Relaxed structures: P63/mmc Ru(10-11) on Pmmn Ag3Sn(100)

7 cells of Ru(10-11) on 3 of Ag3Sn(100), with [2-1-1-3] along [001]; the film is strained by +2.3% and −0.8% in the plane and −0.4% along its normal. The learned potential PET-MAD placed the film on the substrate, for up to three pairs of terminations. DFT then relaxed up to 6 Å on each side of the interface, with the rest of the substrate held and the rest of the film rigid, and the same atoms of each slab alone.

The interface (Ag45Ru84Sn15), relaxed in r2SCAN+rVV10:
144
Lattice="5.1652 0 0 0 18.0646 0 0 0 35.84" pbc="T T F"
Sn 0.898 0.003 6.768
Sn 0.898 6.025 6.768
Sn 0.898 12.046 6.768
Ag 3.447 1.488 7.024
Ag 0.903 3.01 7.009
Ag 3.447 4.535 7.025
Ag 3.447 7.51 7.024
Ag 0.903 9.031 7.009
Ag 3.447 10.557 7.025
Ag 3.447 13.531 7.024
Ag 0.903 15.053 7.009
Ag 3.447 16.578 7.025
Ag 4.311 0.001 9.373
Ag 1.71 1.463 9.365
Sn 4.273 3.013 9.384
Ag 1.707 4.561 9.365
Ag 4.311 6.023 9.373
Ag 1.71 7.484 9.365
Sn 4.273 9.035 9.384
Ag 1.707 10.582 9.365
Ag 4.311 12.044 9.373
Ag 1.71 13.506 9.365
Sn 4.273 15.056 9.384
Ag 1.707 16.604 9.365
Sn 0.869 0 11.774
Ag 3.425 1.506 11.774
Ag 0.894 3.011 11.774
Ag 3.425 4.516 11.774
Sn 0.869 6.021 11.774
Ag 3.425 7.528 11.774
Ag 0.894 9.032 11.774
Ag 3.425 10.537 11.774
Sn 0.869 12.043 11.774
Ag 3.425 13.549 11.774
Ag 0.894 15.054 11.774
Ag 3.425 16.559 11.774
Sn 4.313 3.033 14.134
Ag 1.743 7.487 14.148
Sn 4.254 9.012 14.12
Sn 4.246 15.083 14.126
Ag 1.602 16.542 14.126
Ag 4.218 0.001 14.162
Ag 1.683 1.44 14.179
Ag 4.264 6.003 14.196
Ag 1.77 10.657 14.165
Ag 4.315 12.048 14.242
Ag 1.703 13.543 14.21
Ag 1.765 4.51 14.262
Ag 0.943 9.102 16.332
Ag 3.521 1.614 16.399
Ag 3.041 16.711 16.443
Ag 3.548 13.803 16.465
Ag 0.991 2.89 16.55
Sn 0.718 6.148 16.581
Ag 3.621 10.289 16.557
Ag 3.616 4.427 16.674
Ag 3.288 7.356 16.678
Ag 0.911 14.894 16.688
Sn 1.415 12.066 16.842
Sn 0.431 17.712 16.831
Ru 4.204 15.691 18.748
Ru 3.477 0.242 18.765
Ru 2.708 2.808 18.803
Ru 1.987 5.362 18.768
Ru 1.263 7.955 18.772
Ru 0.466 10.492 18.762
Ru 4.922 13.143 18.759
Ru 4.57 6.075 19.029
Ru 2.382 13.82 19.031
Ru 1.671 16.423 19.019
Ru 0.919 0.959 19.058
Ru 0.124 3.497 19.08
Ru 3.848 8.673 19.058
Ru 3.1 11.239 19.061
Ru 4.192 1.807 20.709
Ru 3.457 4.393 20.728
Ru 2.706 6.968 20.693
Ru 1.968 9.552 20.693
Ru 1.227 12.133 20.693
Ru 0.502 14.707 20.686
Ru 4.939 17.291 20.682
Ru 0.844 5.085 21.029
Ru 0.101 7.66 21.027
Ru 3.791 12.82 21.032
Ru 3.071 15.41 21.034
Ru 2.324 17.988 21.028
Ru 1.594 2.52 21.074
Ru 4.529 10.243 21.066
Ru 0.532 0.825 22.766
Ru 4.952 3.417 22.769
Ru 4.219 5.989 22.768
Ru 3.479 8.566 22.765
Ru 2.735 11.153 22.762
Ru 2.004 13.733 22.757
Ru 1.272 16.312 22.754
Ru 3.108 1.519 23.106
Ru 2.366 4.105 23.106
Ru 1.628 6.685 23.098
Ru 0.891 9.262 23.098
Ru 0.15 11.845 23.098
Ru 4.583 14.425 23.091
Ru 3.845 17.003 23.09
Ru 1.275 2.418 24.783
Ru 0.537 4.999 24.783
Ru 4.965 7.579 24.783
Ru 4.227 10.16 24.783
Ru 3.489 12.741 24.783
Ru 2.751 15.321 24.783
Ru 2.013 17.902 24.783
Ru 4.597 0.531 25.115
Ru 3.86 3.112 25.115
Ru 3.122 5.693 25.115
Ru 2.384 8.273 25.115
Ru 1.646 10.854 25.115
Ru 0.908 13.435 25.115
Ru 0.17 16.015 25.115
Ru 2.772 1.433 26.859
Ru 2.034 4.013 26.859
Ru 1.296 6.594 26.859
Ru 0.558 9.175 26.859
Ru 4.985 11.755 26.859
Ru 4.247 14.336 26.859
Ru 3.51 16.917 26.859
Ru 0.195 2.123 27.164
Ru 4.622 4.704 27.164
Ru 3.884 7.285 27.164
Ru 3.146 9.865 27.164
Ru 2.408 12.446 27.164
Ru 1.67 15.027 27.164
Ru 0.932 17.607 27.164
Ru 4.193 0.434 28.821
Ru 3.455 3.014 28.821
Ru 2.718 5.595 28.821
Ru 1.98 8.176 28.821
Ru 1.242 10.756 28.821
Ru 0.504 13.337 28.821
Ru 4.931 15.918 28.821
Ru 1.652 1.127 29.103
Ru 0.914 3.708 29.103
Ru 0.176 6.289 29.103
Ru 4.603 8.869 29.103
Ru 3.865 11.45 29.103
Ru 3.127 14.031 29.103
Ru 2.39 16.611 29.103

The strained slab of P63/mmc Ru(10-11) alone (Ru84), relaxed in r2SCAN+rVV10:
84
Lattice="5.1652 0 0 0 18.0646 0 0 0 24" pbc="T T F"
Ru 3.427 0.227 6.843
Ru 2.689 2.807 6.843
Ru 1.951 5.388 6.843
Ru 1.213 7.969 6.843
Ru 0.476 10.549 6.843
Ru 4.903 13.13 6.843
Ru 4.165 15.711 6.843
Ru 0.897 0.924 7.126
Ru 0.159 3.505 7.126
Ru 4.586 6.085 7.126
Ru 3.848 8.666 7.126
Ru 3.11 11.247 7.126
Ru 2.372 13.827 7.126
Ru 1.634 16.408 7.126
Ru 4.17 1.821 8.759
Ru 3.432 4.401 8.759
Ru 2.694 6.982 8.759
Ru 1.956 9.562 8.759
Ru 1.218 12.143 8.759
Ru 0.48 14.724 8.759
Ru 4.907 17.304 8.759
Ru 1.595 2.512 9.081
Ru 0.858 5.093 9.081
Ru 0.12 7.674 9.08
Ru 4.547 10.254 9.08
Ru 3.809 12.835 9.081
Ru 3.071 15.416 9.08
Ru 2.334 17.996 9.08
Ru 0.513 0.833 10.821
Ru 4.94 3.414 10.821
Ru 4.202 5.994 10.821
Ru 3.464 8.575 10.821
Ru 2.727 11.156 10.821
Ru 1.989 13.736 10.821
Ru 1.251 16.317 10.821
Ru 3.092 1.526 11.159
Ru 2.354 4.107 11.159
Ru 1.616 6.687 11.159
Ru 0.878 9.268 11.159
Ru 0.14 11.849 11.159
Ru 4.568 14.429 11.159
Ru 3.83 17.01 11.159
Ru 1.26 2.422 12.84
Ru 0.523 5.003 12.84
Ru 4.95 7.583 12.84
Ru 4.212 10.164 12.84
Ru 3.474 12.745 12.84
Ru 2.736 15.325 12.84
Ru 1.998 17.906 12.84
Ru 4.582 0.535 13.172
Ru 3.845 3.116 13.172
Ru 3.107 5.697 13.172
Ru 2.369 8.277 13.172
Ru 1.631 10.858 13.172
Ru 0.893 13.439 13.172
Ru 0.155 16.02 13.172
Ru 2.757 1.437 14.916
Ru 2.019 4.018 14.916
Ru 1.281 6.598 14.916
Ru 0.543 9.179 14.916
Ru 4.971 11.76 14.916
Ru 4.233 14.34 14.916
Ru 3.495 16.921 14.916
Ru 0.18 2.127 15.221
Ru 4.607 4.708 15.221
Ru 3.869 7.289 15.221
Ru 3.131 9.87 15.221
Ru 2.393 12.45 15.221
Ru 1.656 15.031 15.221
Ru 0.918 17.611 15.221
Ru 4.179 0.438 16.878
Ru 3.441 3.018 16.878
Ru 2.703 5.599 16.878
Ru 1.965 8.18 16.878
Ru 1.227 10.76 16.878
Ru 0.489 13.341 16.878
Ru 4.917 15.922 16.878
Ru 1.637 1.132 17.16
Ru 0.899 3.712 17.16
Ru 0.161 6.293 17.16
Ru 4.588 8.873 17.16
Ru 3.851 11.454 17.16
Ru 3.113 14.035 17.16
Ru 2.375 16.616 17.16
